Relaxed structures: Zn2SnO4

In Zn2SnO4, every Sn atom was replaced by Si, Ge or Pb. Each began in the structure of Zn2SnO4, and the atoms and the lattice relaxed within its symmetry.

Zn2SnO4 (Cmmm), relaxed in HSE06 (VASP):
{"group": "Cmmm", "cell": {"a": 5.726, "b": 8.941, "c": 3.226}, "sites": [["O", "4g", 0.2453, 0.5, 0], ["O", "4j", 0, 0.2774, 0.5], ["Sn", "2c", 0, 0.5, 0.5], ["Zn", "4i", 0, 0.1629, 0]]}

Zn2SnO4 (Cmmm), relaxed in PBEsol (VASP):
{"group": "Cmmm", "cell": {"a": 5.691, "b": 8.928, "c": 3.239}, "sites": [["O", "4g", 0.2479, 0.5, 0], ["O", "4j", 0, 0.2753, 0.5], ["Sn", "2c", 0, 0.5, 0.5], ["Zn", "4i", 0, 0.1637, 0]]}

Zn2SnO4 (Cmmm), relaxed in optB88-vdW (SIESTA):
{"group": "Cmmm", "cell": {"a": 5.751, "b": 9.072, "c": 3.3}, "sites": [["O", "4g", 0.2497, 0.5, 0], ["O", "4j", 0, 0.2746, 0.5], ["Sn", "2c", 0, 0.5, 0.5], ["Zn", "4i", 0, 0.1646, 0]]}

Zn2SiO4 (Cmmm), unstable to distortion according to a learned potential, relaxed in PBEsol (VASP):
{"group": "Cmmm", "cell": {"a": 5.279, "b": 8.759, "c": 2.916}, "sites": [["O", "4g", 0.2337, 0.5, 0], ["O", "4j", 0, 0.306, 0.5], ["Si", "2c", 0, 0.5, 0.5], ["Zn", "4i", 0, 0.1667, 0]]}

Zn2SiO4 (Cmmm), unstable to distortion according to a learned potential, relaxed in r2SCAN (VASP):
{"group": "Cmmm", "cell": {"a": 5.292, "b": 8.753, "c": 2.907}, "sites": [["O", "4g", 0.2331, 0.5, 0], ["O", "4j", 0, 0.3067, 0.5], ["Si", "2c", 0, 0.5, 0.5], ["Zn", "4i", 0, 0.1663, 0]]}

Zn2SiO4 (Cmmm), unstable to distortion according to a learned potential, relaxed in optB88-vdW (SIESTA):
{"group": "Cmmm", "cell": {"a": 5.305, "b": 8.867, "c": 2.964}, "sites": [["O", "4g", 0.2352, 0.5, 0], ["O", "4j", 0, 0.3065, 0.5], ["Si", "2c", 0, 0.5, 0.5], ["Zn", "4i", 0, 0.168, 0]]}

Zn2GeO4 (Cmmm), relaxed in HSE06 (VASP):
{"group": "Cmmm", "cell": {"a": 5.472, "b": 8.791, "c": 3.048}, "sites": [["Ge", "2c", 0, 0.5, 0.5], ["O", "4g", 0.2382, 0.5, 0], ["O", "4j", 0, 0.2959, 0.5], ["Zn", "4i", 0, 0.1654, 0]]}

Zn2GeO4 (Cmmm), relaxed in PBEsol (VASP):
{"group": "Cmmm", "cell": {"a": 5.439, "b": 8.794, "c": 3.059}, "sites": [["Ge", "2c", 0, 0.5, 0.5], ["O", "4g", 0.2405, 0.5, 0], ["O", "4j", 0, 0.2942, 0.5], ["Zn", "4i", 0, 0.1661, 0]]}

Zn2GeO4 (Cmmm), relaxed in r2SCAN (VASP):
{"group": "Cmmm", "cell": {"a": 5.447, "b": 8.808, "c": 3.044}, "sites": [["Ge", "2c", 0, 0.5, 0.5], ["O", "4g", 0.2396, 0.5, 0], ["O", "4j", 0, 0.295, 0.5], ["Zn", "4i", 0, 0.1655, 0]]}

Zn2GeO4 (Cmmm), relaxed in optB88-vdW (SIESTA):
{"group": "Cmmm", "cell": {"a": 5.483, "b": 8.923, "c": 3.12}, "sites": [["Ge", "2c", 0, 0.5, 0.5], ["O", "4g", 0.2428, 0.5, 0], ["O", "4j", 0, 0.2934, 0.5], ["Zn", "4i", 0, 0.1674, 0]]}

Zn2PbO4 (Cmmm), relaxed in PBEsol (VASP):
{"group": "Cmmm", "cell": {"a": 5.863, "b": 8.961, "c": 3.354}, "sites": [["O", "4g", 0.2432, 0, 0], ["O", "4j", 0, 0.2642, 0.5], ["Pb", "2c", 0, 0.5, 0.5], ["Zn", "4i", 0, 0.162, 0]]}

Zn2PbO4 (Cmmm), relaxed in r2SCAN (VASP):
{"group": "Cmmm", "cell": {"a": 5.887, "b": 8.95, "c": 3.355}, "sites": [["O", "4g", 0.2438, 0, 0], ["O", "4j", 0, 0.2648, 0.5], ["Pb", "2c", 0, 0.5, 0.5], ["Zn", "4i", 0, 0.1615, 0]]}

Zn2PbO4 (Cmmm), relaxed in optB88-vdW (SIESTA):
{"group": "Cmmm", "cell": {"a": 5.935, "b": 9.136, "c": 3.421}, "sites": [["O", "4g", 0.2412, 0, 0], ["O", "4j", 0, 0.2625, 0.5], ["Pb", "2c", 0, 0.5, 0.5], ["Zn", "4i", 0, 0.1623, 0]]}

Zn2GeO4 (Cmmm), held on the lattice of Zn2SnO4, relaxed in HSE06 (VASP):
{"group": "Cmmm", "cell": {"a": 5.726, "b": 8.942, "c": 3.226}, "sites": [["Ge", "2c", 0, 0.5, 0.5], ["O", "4g", 0.2362, 0.5, 0], ["O", "4j", 0, 0.296, 0.5], ["Zn", "4i", 0, 0.1677, 0]]}

Zn2GeO4 (Cmmm), held on the lattice of Zn2SnO4, relaxed in PBEsol (VASP):
{"group": "Cmmm", "cell": {"a": 5.691, "b": 8.928, "c": 3.239}, "sites": [["Ge", "2c", 0, 0.5, 0.5], ["O", "4g", 0.2385, 0.5, 0], ["O", "4j", 0, 0.2935, 0.5], ["Zn", "4i", 0, 0.1681, 0]]}

Zn2GeO4 (Cmmm), held on the lattice of Zn2SnO4, relaxed in r2SCAN (VASP):
{"group": "Cmmm", "cell": {"a": 5.706, "b": 8.94, "c": 3.228}, "sites": [["Ge", "2c", 0, 0.5, 0.5], ["O", "4g", 0.2374, 0.5, 0], ["O", "4j", 0, 0.2944, 0.5], ["Zn", "4i", 0, 0.1678, 0]]}

Zn2GeO4 (Cmmm), held on the lattice of Zn2SnO4, relaxed in optB88-vdW (SIESTA):
{"group": "Cmmm", "cell": {"a": 5.751, "b": 9.072, "c": 3.3}, "sites": [["Ge", "2c", 0, 0.5, 0.5], ["O", "4g", 0.2409, 0.5, 0], ["O", "4j", 0, 0.2921, 0.5], ["Zn", "4i", 0, 0.1684, 0]]}
